Relaxed structures from a DFT study of interstitial O near the interface of amorphous HfO2 on amorphous InGaZnO4

They can include metastable forms and reference structures, such as a clean host or a free molecule. Learned potentials proposed many of the starting structures, and made any amorphous part.

A periodic cell (Ga20Hf40In20O161Zn20), relaxed in r2SCAN:
261
Lattice="11 0 0 0 11 0 0 0 26.3517" pbc="T T T"
O 7.899 1.062 0.069
O 6.058 8.414 0.112
In 1.73 9.33 0.237
O 4.369 5.728 0.444
O 5.193 0.101 0.473
Ga 0.87 4.346 0.718
O 3.441 8.281 0.675
In 9.562 2.156 0.91
O 10.38 5.605 0.872
Zn 5.233 2.038 1.006
O 0.214 7.971 1.122
O 7.634 9.792 1.54
Zn 6.973 7.499 1.592
O 7.18 5.433 1.683
In 4.845 9.579 1.823
In 1.884 1.051 1.909
In 9.697 9.562 1.86
O 0.742 10.305 1.851
O 0.739 2.843 1.98
O 1.838 5.37 1.994
Zn 7.269 0.613 2.068
O 3.654 2.163 2.203
Ga 8.997 5.519 2.216
In 3.635 6.613 2.215
O 8.781 7.461 2.303
O 6.62 2.433 2.367
Ga 0.651 6.779 2.477
O 9.222 3.674 2.635
O 9.256 0.871 2.662
O 5.358 7.758 2.789
O 3.198 10.455 2.835
Zn 2.949 3.787 2.894
Zn 6.194 4.223 2.905
O 1.984 7.837 3.133
O 5.841 10.87 3.395
O 4.507 4.888 3.466
O 10.454 5.938 3.636
Ga 1.609 9.627 3.576
Zn 4.226 0.946 3.719
In 0.093 3.852 3.79
Zn 8.146 2.46 3.854
O 10.325 9.297 3.926
O 1.214 0.634 4.097
O 7.647 5.989 4.532
In 9.109 7.606 4.511
In 10.181 0.381 4.599
O 1.984 3.997 4.58
In 5.775 7.188 4.759
Ga 6.826 10.382 4.84
O 3.655 6.816 4.946
O 6.766 3.267 5.039
O 7.28 8.655 4.987
O 8.158 0.675 5.235
O 10.165 2.652 5.19
O 3.727 1.744 5.395
O 2.047 9.443 5.434
In 3.638 4.8 5.55
Ga 7.25 4.812 5.892
In 2.005 0.637 6.091
Zn 5.42 2.162 6.066
Ga 2.973 8.011 6.115
O 5.953 0.087 6.323
O 5.619 5.596 6.319
O 9.898 7.526 6.466
O 10.945 10.754 6.501
O 4.736 8.469 6.698
Zn 0.365 8.811 6.769
Ga 10.598 3.071 6.938
Ga 7.717 0.968 7.087
O 0.049 4.782 7.42
O 8.32 4.887 7.393
O 1.799 7.444 7.397
Ga 4.851 10.139 7.463
O 0.969 1.942 7.594
O 3.25 4.489 7.567
Ga 9.731 6.109 7.579
O 6.441 2.235 7.712
Zn 5.527 6.966 7.716
O 3.116 10.721 7.701
O 9.168 2.168 7.763
Zn 1.719 5.618 8.08
O 8.44 10.593 8.078
In 10.377 0.407 8.449
O 7.173 7.262 8.666
O 0.553 9.545 8.834
In 7.771 3.454 8.928
O 5.724 10.398 9.034
Zn 1.977 2.3 9.156
Ga 4.179 4.521 9.239
O 4.478 6.435 9.239
Ga 2.341 9.992 9.246
O 10.2 6.694 9.318
In 7.529 9.18 9.255
Zn 5.481 1.377 9.432
O 3.899 2.665 9.535
O 6.061 4.455 9.977
O 3.609 8.896 9.983
O 2.372 5.387 10.088
Ga 10.847 8.345 10.069
O 2.112 0.478 10.257
O 7.156 1.933 10.292
O 10.065 0.938 10.424
In 6.293 6.569 10.526
Ga 3.121 7.129 10.521
O 9.003 3.952 10.572
O 9.223 9.041 10.616
Ga 9.575 5.689 10.756
O 1.266 2.77 10.928
O 1.361 7.896 11.032
O 6.445 8.746 11.081
Ga 4.885 9.825 11.093
O 5.027 0.652 11.29
In 8.291 0.597 11.37
In 3.36 1.829 11.534
Zn 0.63 0.597 11.556
Ga 1.649 4.43 11.615
O 8.122 6.409 11.602
Zn 6.727 3.265 11.711
O 10.957 5.258 11.869
O 4.516 6.704 11.86
O 3.411 3.885 12.148
In 9.884 3.209 12.415
O 0.264 9.93 12.517
In 8.514 8.409 12.563
O 4.185 9.375 12.761
O 7.954 2.122 12.896
Ga 4.422 5.177 12.867
Ga 1.031 8.299 12.916
O 8.007 10.462 13.038
O 6.101 4.406 13.13
O 10.794 1.54 13.234
O 2.628 0.975 13.272
O 10.343 7.5 13.344
O 1.964 6.65 13.377
Zn 5.455 8.16 13.417
O 1.064 3.915 13.534
Zn 7.632 5.691 13.679
O 7.156 7.546 13.836
O 9.335 4.587 13.94
Zn 10.341 10.654 13.983
Hf 0.141 5.731 14.093
Zn 3.244 10.305 14.128
Hf 1.441 2.134 14.393
Hf 7.475 0.951 14.627
O 4.207 5.506 14.676
O 1.809 8.81 14.681
O 5.679 2.131 15.239
Hf 2.931 7.112 15.21
O 4.718 8.075 15.276
O 9.013 10.867 15.384
O 0.695 0.237 15.471
Hf 5.458 4.117 15.482
O 7.212 5.046 15.599
O 8.537 2.337 15.692
O 3.074 3.337 15.663
O 6.191 10.708 15.73
O 1.561 5.686 15.762
O 2.919 1.874 15.92
O 10.11 6.007 15.89
O 0.296 2.707 15.989
O 3.409 10.456 16.054
Hf 9.044 4.301 16.155
Hf 10.075 1.148 16.566
Hf 4.721 0.884 16.696
Hf 5.825 8.903 16.702
Hf 1.343 9.701 16.694
O 7.521 7.958 16.946
O 2.392 7.827 17.117
O 10.786 8.251 17.119
O 5.388 4.384 17.419
Hf 0.546 6.39 17.402
Hf 1.774 3.346 17.481
O 10.86 4.32 17.615
O 10.499 10.604 17.824
O 8.262 4.644 17.957
O 5.087 7.465 17.993
O 6.002 1.54 18.11
Hf 6.729 6.114 18.21
Hf 9.038 8.748 18.151
O 9.356 1.972 18.287
O 3.524 2.3 18.288
O 5.049 10.108 18.287
O 2.243 10.305 18.345
O 2.08 5.148 18.52
O 7.97 10.39 18.596
O 1.053 2.013 18.723
Hf 3.522 8.559 19.01
Hf 5.23 3.235 19.181
O 8.121 7.202 19.242
Hf 9.84 3.773 19.285
O 10.59 6.145 19.302
Hf 9.709 0.422 19.639
Hf 2.587 0.879 19.688
O 1.685 7.807 19.692
Hf 6.386 0.319 19.789
O 5.836 5.339 19.772
O 9.995 8.959 19.973
O 6.862 2.535 20.238
Hf 1.389 5.788 20.349
O 4.597 1.294 20.388
O 8.638 4.78 20.512
O 0.538 0.175 20.629
O 3.046 9.961 20.598
O 9.73 2.211 20.744
O 0.426 4.063 20.722
O 4.267 7.645 20.66
O 4.165 3.847 20.807
O 8.152 0.2 20.948
Hf 9.269 6.677 20.916
Hf 0.791 9.141 21.046
O 2.294 2.008 21.402
O 6.017 9.929 21.418
Hf 4.675 5.751 21.6
O 0.168 7.032 21.744
Hf 7.569 3.592 21.784
Hf 0.4 2.259 21.871
O 7.942 7.825 21.886
O 2.553 5.949 21.968
Hf 4.203 9.239 22.246
Hf 4.148 2.355 22.333
O 6.507 5.226 22.313
Hf 7.924 9.779 22.396
O 2.098 8.704 22.591
O 10.091 9.556 22.573
O 4.061 0.238 22.841
O 8.943 5.59 22.85
O 6.182 2.455 22.913
O 5.097 7.402 23.093
O 4.151 4.306 23.223
O 8.759 2.873 23.264
Hf 1.542 6.975 23.439
O 0.615 0.826 23.453
O 0.433 3.412 23.524
Hf 7.253 6.732 23.576
O 8.527 0.12 24.017
O 7.254 8.78 24.116
O 3.272 2.128 24.305
Hf 9.707 4.42 24.351
Hf 10.412 10.428 24.377
O 3.966 9.277 24.513
O 6.133 0.318 24.578
Hf 7.343 1.99 24.578
O 0.101 6.033 24.583
O 2.954 6.351 24.698
Hf 4.135 0.249 24.872
O 5.894 5.859 24.903
O 0.623 8.641 24.882
Hf 1.213 2.068 25.002
Hf 3.999 4.36 25.187
O 8.501 6.373 25.248
Hf 4.579 7.431 25.324
O 8.234 3.624 25.595
O 5.565 3.089 25.755
Hf 7.276 10.03 25.795
O 10.809 0.806 25.927
O 10.745 3.339 25.924
Hf 10.166 7.284 25.858
O 9.308 9.259 25.908
O 2.259 3.696 26.017
O 2.389 0.392 26.117
Zn 6.828 4.806 26.249

A periodic cell (Ga20Hf40In20O161Zn20), relaxed in r2SCAN:
261
Lattice="11 0 0 0 11 0 0 0 26.3517" pbc="T T T"
O 7.874 1.053 0.067
O 6.052 8.408 0.11
In 1.727 9.328 0.232
O 4.374 5.722 0.444
O 5.18 0.098 0.467
Ga 0.881 4.352 0.717
O 3.436 8.277 0.676
In 9.532 2.182 0.889
O 10.386 5.611 0.888
Zn 5.234 2.035 0.999
O 0.212 7.977 1.118
O 7.625 9.789 1.541
Zn 6.978 7.509 1.594
O 7.182 5.438 1.691
In 4.842 9.579 1.822
O 0.744 10.31 1.844
In 1.882 1.057 1.903
In 9.697 9.578 1.852
O 0.755 2.858 1.985
O 1.845 5.379 1.991
Zn 7.268 0.612 2.07
O 3.658 2.167 2.196
Ga 8.997 5.525 2.23
In 3.638 6.614 2.215
O 8.787 7.469 2.301
O 6.621 2.437 2.359
Ga 0.65 6.783 2.471
O 9.256 0.875 2.643
O 9.224 3.677 2.64
O 5.362 7.761 2.788
O 3.199 10.459 2.83
Zn 2.949 3.786 2.897
Zn 6.188 4.225 2.898
O 1.981 7.84 3.136
O 5.842 10.874 3.398
O 4.506 4.893 3.468
O 10.458 5.945 3.641
Ga 1.61 9.632 3.573
Zn 4.227 0.951 3.712
Zn 8.142 2.468 3.849
In 0.101 3.86 3.789
O 10.331 9.31 3.919
O 1.22 0.64 4.09
O 7.66 6.003 4.531
In 9.119 7.622 4.507
In 10.185 0.397 4.584
O 1.991 4.011 4.586
In 5.79 7.201 4.758
Ga 6.83 10.396 4.844
O 3.674 6.835 4.946
O 6.767 3.283 5.035
O 7.29 8.67 4.989
O 8.161 0.694 5.227
O 10.181 2.653 5.189
O 3.733 1.749 5.389
O 2.064 9.455 5.433
In 3.646 4.82 5.55
Ga 7.258 4.825 5.889
In 2.016 0.644 6.085
Zn 5.419 2.181 6.067
Ga 2.994 8.028 6.119
O 5.962 0.103 6.33
O 5.633 5.617 6.321
O 9.913 7.537 6.458
O 10.954 10.754 6.48
O 4.749 8.487 6.717
Zn 0.388 8.813 6.756
Ga 10.612 3.072 6.936
Ga 7.715 0.991 7.084
O 0.066 4.785 7.404
O 8.329 4.907 7.391
O 1.814 7.446 7.387
Ga 4.865 10.159 7.478
O 0.982 1.943 7.597
O 3.272 4.502 7.569
Ga 9.753 6.114 7.563
O 6.441 2.261 7.71
Zn 5.544 6.977 7.726
O 3.131 10.747 7.707
O 9.17 2.18 7.753
Zn 1.732 5.624 8.076
O 8.436 10.601 8.062
In 10.384 0.4 8.409
O 7.177 7.28 8.694
O 0.588 9.555 8.825
In 7.777 3.477 8.927
O 5.729 10.429 9.057
Zn 1.986 2.295 9.17
Ga 4.181 4.542 9.252
O 4.493 6.451 9.252
O 10.236 6.703 9.296
In 7.542 9.201 9.265
Ga 2.365 10.018 9.255
Zn 5.473 1.409 9.45
O 3.899 2.693 9.566
O 6.071 4.471 10.009
O 3.628 8.919 9.998
O 2.378 5.404 10.08
Ga 10.884 8.347 10.052
O 2.143 0.493 10.283
O 7.163 1.956 10.28
O 10.098 0.927 10.37
O 9.053 3.974 10.537
Ga 3.136 7.147 10.526
In 6.297 6.591 10.554
O 9.261 9.035 10.601
Ga 9.598 5.715 10.736
O 1.276 2.783 10.942
O 1.381 7.904 11.045
O 6.467 8.785 11.099
Ga 4.899 9.864 11.103
In 8.336 0.645 11.34
O 5.022 0.697 11.319
Zn 0.625 0.595 11.532
In 3.352 1.874 11.585
Ga 1.64 4.454 11.607
O 8.146 6.419 11.6
Zn 6.705 3.286 11.722
O 10.974 5.313 11.873
O 4.518 6.738 11.877
O 3.391 3.944 12.177
In 9.859 3.269 12.42
In 8.533 8.401 12.534
O 0.333 9.954 12.549
O 4.199 9.429 12.779
O 7.954 2.151 12.854
Ga 4.412 5.225 12.906
Ga 1.065 8.311 12.936
O 8.136 10.471 13.001
O 6.112 4.464 13.149
O 10.666 1.507 13.167
O 2.6 1.054 13.336
O 1.989 6.671 13.414
O 10.367 7.533 13.383
O 0.975 3.887 13.54
Zn 5.467 8.237 13.472
Zn 7.671 5.742 13.742
O 7.163 7.587 13.831
O 9.338 4.622 13.96
Zn 10.268 10.592 13.955
Hf 0.159 5.752 14.123
Zn 3.251 10.355 14.141
Hf 1.247 2.071 14.378
Hf 7.55 0.928 14.584
O 4.243 5.528 14.728
O 1.854 8.85 14.718
O 6.03 2.172 15.158
Hf 2.967 7.132 15.248
O 4.704 8.198 15.325
Hf 5.582 4.135 15.43
O 9.021 10.79 15.426
O 0.66 0.281 15.484
O 3.926 2.691 15.474
O 8.595 2.306 15.663
O 2.561 2.992 15.748
O 7.307 5.111 15.668
O 6.189 10.717 15.695
O 1.577 5.72 15.787
O 10.14 5.995 15.925
O 0.151 2.744 16.026
O 3.327 10.792 16.026
Hf 9.132 4.254 16.192
Hf 4.798 1.06 16.532
Hf 10.031 1.112 16.602
Hf 1.337 9.727 16.702
Hf 5.889 8.936 16.76
O 7.554 7.933 16.93
O 2.416 7.859 17.134
O 10.807 8.256 17.108
O 5.423 4.348 17.39
Hf 0.566 6.412 17.434
Hf 1.693 3.354 17.599
O 10.839 4.341 17.693
O 5.107 7.409 17.949
O 10.527 10.578 17.854
O 8.276 4.565 17.982
O 5.976 1.508 18.082
O 3.472 2.251 18.174
Hf 6.735 6.061 18.165
Hf 9.049 8.709 18.153
O 9.316 1.927 18.322
O 2.268 10.262 18.343
O 5.095 9.994 18.393
O 2.086 5.165 18.555
O 7.958 10.344 18.555
O 1.003 1.97 18.776
Hf 3.549 8.519 19.004
Hf 5.211 3.213 19.152
O 8.113 7.166 19.229
Hf 9.781 3.726 19.319
O 10.583 6.19 19.322
Hf 9.707 0.374 19.663
Hf 2.595 0.834 19.665
O 5.84 5.291 19.746
O 1.684 7.79 19.697
Hf 6.35 0.256 19.753
O 9.981 8.956 19.986
O 6.84 2.526 20.207
O 4.574 1.28 20.343
Hf 1.36 5.785 20.38
O 0.54 0.143 20.642
O 8.637 4.767 20.558
O 3.04 9.932 20.601
O 0.41 4.042 20.711
O 4.272 7.607 20.656
O 9.713 2.164 20.778
O 4.142 3.829 20.782
O 8.117 0.162 20.917
Hf 9.25 6.682 20.923
Hf 0.802 9.117 21.045
O 2.292 1.982 21.378
O 5.991 9.921 21.425
Hf 4.664 5.727 21.584
Hf 7.512 3.569 21.771
O 0.158 7.032 21.762
Hf 0.405 2.234 21.861
O 7.907 7.829 21.875
O 2.541 5.942 21.984
Hf 4.125 2.339 22.321
O 6.496 5.223 22.308
Hf 4.193 9.224 22.251
Hf 7.905 9.778 22.4
O 2.091 8.694 22.601
O 10.062 9.555 22.579
O 4.045 0.227 22.835
O 6.149 2.426 22.899
O 8.943 5.638 22.876
O 5.085 7.395 23.099
O 4.142 4.291 23.21
O 8.698 2.903 23.273
O 0.613 0.816 23.453
O 0.402 3.397 23.512
Hf 1.532 6.97 23.457
Hf 7.243 6.733 23.575
O 8.512 0.126 24.016
O 7.25 8.772 24.122
O 3.257 2.12 24.29
Hf 9.694 4.417 24.35
Hf 10.396 10.428 24.375
O 3.951 9.271 24.518
O 6.118 0.306 24.57
Hf 7.307 1.993 24.589
O 0.091 6.027 24.599
O 2.95 6.34 24.706
Hf 4.12 0.244 24.865
O 5.885 5.84 24.895
O 0.61 8.635 24.882
Hf 1.2 2.069 25
Hf 4.005 4.356 25.179
O 8.479 6.359 25.278
Hf 4.574 7.424 25.325
O 8.249 3.601 25.636
O 5.57 3.071 25.732
Hf 7.265 10.029 25.795
O 10.785 0.822 25.921
O 10.753 3.356 25.923
Hf 10.152 7.28 25.868
O 9.299 9.261 25.911
O 2.267 3.692 26.012
O 2.375 0.395 26.11
Zn 6.859 4.833 26.244

A periodic cell (Ga20Hf40In20O161Zn20), relaxed in r2SCAN:
261
Lattice="11 0 0 0 11 0 0 0 26.3517" pbc="T T T"
O 7.91 1.024 0.061
O 6.077 8.38 0.105
In 1.744 9.294 0.247
O 4.406 5.69 0.44
O 5.197 0.077 0.474
Ga 0.892 4.328 0.711
O 3.462 8.25 0.672
In 9.561 2.147 0.894
O 10.388 5.576 0.87
Zn 5.24 2.016 1.004
O 0.224 7.944 1.127
O 7.635 9.77 1.536
Zn 6.984 7.478 1.596
O 7.191 5.411 1.691
In 4.853 9.561 1.827
O 0.751 10.285 1.847
In 1.887 1.035 1.903
In 9.704 9.555 1.854
O 0.758 2.837 1.98
O 1.854 5.361 1.984
Zn 7.277 0.595 2.061
O 3.66 2.15 2.197
Ga 9.01 5.502 2.217
In 3.651 6.591 2.199
O 8.794 7.447 2.296
O 6.628 2.421 2.36
Ga 0.668 6.763 2.487
O 9.265 0.848 2.642
O 9.23 3.654 2.634
O 5.368 7.743 2.785
O 3.201 10.441 2.831
Zn 2.957 3.768 2.907
Zn 6.193 4.211 2.92
O 1.996 7.828 3.136
O 5.843 10.862 3.394
O 4.503 4.891 3.473
O 10.46 5.924 3.635
Ga 1.608 9.618 3.576
Zn 4.225 0.931 3.716
In 0.101 3.838 3.785
Zn 8.139 2.459 3.851
O 10.33 9.297 3.922
O 1.208 0.639 4.085
O 7.647 6.008 4.535
In 9.111 7.612 4.503
In 10.174 0.385 4.588
O 1.987 4.008 4.585
In 5.779 7.21 4.764
Ga 6.822 10.399 4.852
O 6.752 3.299 5.016
O 3.666 6.848 4.963
O 7.284 8.673 4.989
O 8.147 0.707 5.224
O 10.168 2.657 5.193
O 3.718 1.745 5.38
O 2.043 9.462 5.436
In 3.63 4.834 5.554
Ga 7.241 4.832 5.892
In 1.988 0.659 6.083
Zn 5.4 2.195 6.052
Ga 2.976 8.042 6.131
O 5.944 0.118 6.326
O 5.617 5.623 6.329
O 9.9 7.546 6.453
O 10.931 10.773 6.492
O 4.727 8.518 6.718
Zn 0.36 8.834 6.767
Ga 10.592 3.094 6.938
Ga 7.692 1.014 7.082
O 0.037 4.806 7.425
O 8.306 4.927 7.395
O 1.789 7.473 7.399
Ga 4.831 10.191 7.479
O 0.959 1.962 7.594
O 3.24 4.522 7.57
Ga 9.725 6.14 7.575
O 6.419 2.291 7.692
Zn 5.524 7.003 7.717
O 3.094 10.774 7.711
O 9.148 2.208 7.758
Zn 1.704 5.65 8.08
O 8.411 10.629 8.061
In 10.351 0.432 8.433
O 7.153 7.322 8.679
O 0.538 9.585 8.835
In 7.75 3.499 8.918
O 5.693 10.478 9.053
Zn 1.979 2.336 9.15
Ga 4.162 4.578 9.245
O 4.453 6.492 9.236
O 10.168 6.741 9.31
In 7.492 9.244 9.267
Ga 2.314 10.056 9.261
Zn 5.427 1.451 9.463
O 3.874 2.734 9.575
O 6.045 4.524 9.982
O 3.582 8.957 9.989
O 2.347 5.45 10.08
Ga 10.826 8.385 10.07
O 2.095 0.532 10.288
O 7.115 2 10.277
O 10.034 0.984 10.396
In 6.255 6.64 10.535
Ga 3.097 7.189 10.516
O 8.936 4.013 10.611
O 9.203 9.095 10.606
Ga 9.513 5.754 10.75
O 1.244 2.842 10.896
O 1.338 7.949 11.046
O 6.383 8.8 11.079
Ga 4.839 9.905 11.103
O 4.96 0.73 11.319
In 8.267 0.688 11.357
Zn 0.595 0.685 11.551
In 3.297 1.908 11.609
Ga 1.609 4.494 11.589
O 8.086 6.5 11.61
Zn 6.764 3.384 11.694
O 10.926 5.37 11.834
O 4.473 6.777 11.87
O 3.366 3.979 12.184
In 9.873 3.253 12.437
O 0.24 9.99 12.511
In 8.488 8.516 12.551
O 4.127 9.47 12.781
O 7.926 2.201 12.885
Ga 4.41 5.255 12.881
Ga 1.013 8.377 12.926
O 7.804 10.523 12.952
O 6.118 4.519 13.133
O 10.801 1.58 13.181
O 10.303 7.582 13.342
O 2.569 1.157 13.404
O 1.928 6.738 13.431
Zn 5.472 8.325 13.414
O 0.961 3.976 13.476
Zn 7.638 5.823 13.708
O 7.147 7.663 13.849
O 9.273 4.663 13.927
Hf 0.081 5.806 14.014
Zn 10.385 10.779 13.981
Zn 3.183 10.437 14.139
Hf 7.321 0.966 14.567
Hf 1.367 2.306 14.579
O 4.252 5.571 14.708
O 1.794 8.904 14.703
O 5.496 2.213 15.086
Hf 3.005 7.238 15.198
O 4.729 8.2 15.274
O 8.908 10.873 15.256
Hf 5.595 4.207 15.411
O 0.621 0.338 15.548
O 10.739 2.754 15.749
O 7.275 5.18 15.678
O 1.668 5.591 15.709
O 6.074 10.793 15.732
O 8.222 2.323 15.759
O 2.202 4.214 15.783
O 10.237 5.97 15.891
O 2.742 2.127 16.101
Hf 9.162 4.216 16.12
O 3.38 10.524 16.087
Hf 9.861 1.104 16.53
Hf 4.527 1.1 16.585
Hf 1.3 9.748 16.718
Hf 5.846 8.989 16.756
O 7.53 8.006 16.928
O 2.362 7.77 17.067
O 10.811 8.21 17.148
O 5.358 4.24 17.348
Hf 0.599 6.357 17.473
O 10.989 4.25 17.61
Hf 1.915 3.281 17.682
O 10.47 10.57 17.798
O 8.366 4.601 17.921
O 5.091 7.379 17.887
O 5.884 1.441 18.069
Hf 6.779 6.068 18.104
Hf 9.057 8.719 18.147
O 9.322 1.955 18.291
O 3.524 2.244 18.445
O 2.254 10.224 18.37
O 5.111 9.914 18.49
O 7.991 10.381 18.548
O 2.173 5.18 18.569
O 1.009 1.893 18.784
Hf 3.568 8.463 19.011
Hf 5.296 3.187 19.179
O 8.134 7.137 19.189
Hf 9.883 3.74 19.255
O 10.622 6.087 19.28
Hf 9.729 0.414 19.627
O 5.89 5.265 19.678
O 1.69 7.749 19.68
Hf 6.356 0.226 19.761
Hf 2.584 0.776 19.754
O 10 8.863 19.981
O 6.91 2.47 20.192
O 4.631 1.215 20.445
Hf 1.427 5.757 20.395
O 8.685 4.74 20.5
O 4.3 7.559 20.643
O 3.049 9.875 20.623
O 0.54 0.106 20.655
O 0.481 4.013 20.695
O 9.73 2.192 20.755
O 4.218 3.796 20.801
O 8.171 0.125 20.915
Hf 9.279 6.649 20.892
Hf 0.801 9.076 21.056
O 2.313 1.961 21.426
O 6.033 9.874 21.448
Hf 4.721 5.683 21.581
Hf 7.623 3.519 21.747
O 0.189 6.971 21.743
Hf 0.415 2.231 21.873
O 7.948 7.781 21.862
O 2.594 5.902 21.995
Hf 4.184 2.298 22.331
O 6.556 5.17 22.27
Hf 4.226 9.188 22.261
Hf 7.944 9.736 22.389
O 2.109 8.648 22.605
O 10.113 9.498 22.583
O 8.979 5.567 22.84
O 4.062 0.182 22.853
O 6.22 2.405 22.887
O 5.125 7.346 23.087
O 4.194 4.26 23.215
O 8.78 2.844 23.273
O 0.625 0.797 23.452
O 0.454 3.388 23.515
Hf 1.567 6.927 23.461
Hf 7.279 6.684 23.558
O 8.543 0.082 24.007
O 7.287 8.728 24.113
O 3.302 2.091 24.31
Hf 9.72 4.398 24.356
Hf 10.428 10.395 24.377
O 3.995 9.227 24.511
O 6.146 0.281 24.576
Hf 7.354 1.957 24.577
O 0.124 5.998 24.601
O 2.982 6.306 24.707
Hf 4.147 0.205 24.878
O 5.925 5.807 24.889
O 0.639 8.604 24.892
Hf 1.23 2.039 24.999
Hf 4.026 4.317 25.177
O 8.525 6.32 25.239
Hf 4.614 7.385 25.32
O 8.26 3.581 25.614
O 5.595 3.049 25.743
Hf 7.292 9.993 25.787
O 10.819 0.785 25.923
O 10.771 3.316 25.917
Hf 10.178 7.254 25.865
O 9.323 9.232 25.912
O 2.282 3.667 26.013
O 2.398 0.356 26.112
Zn 6.852 4.774 26.257
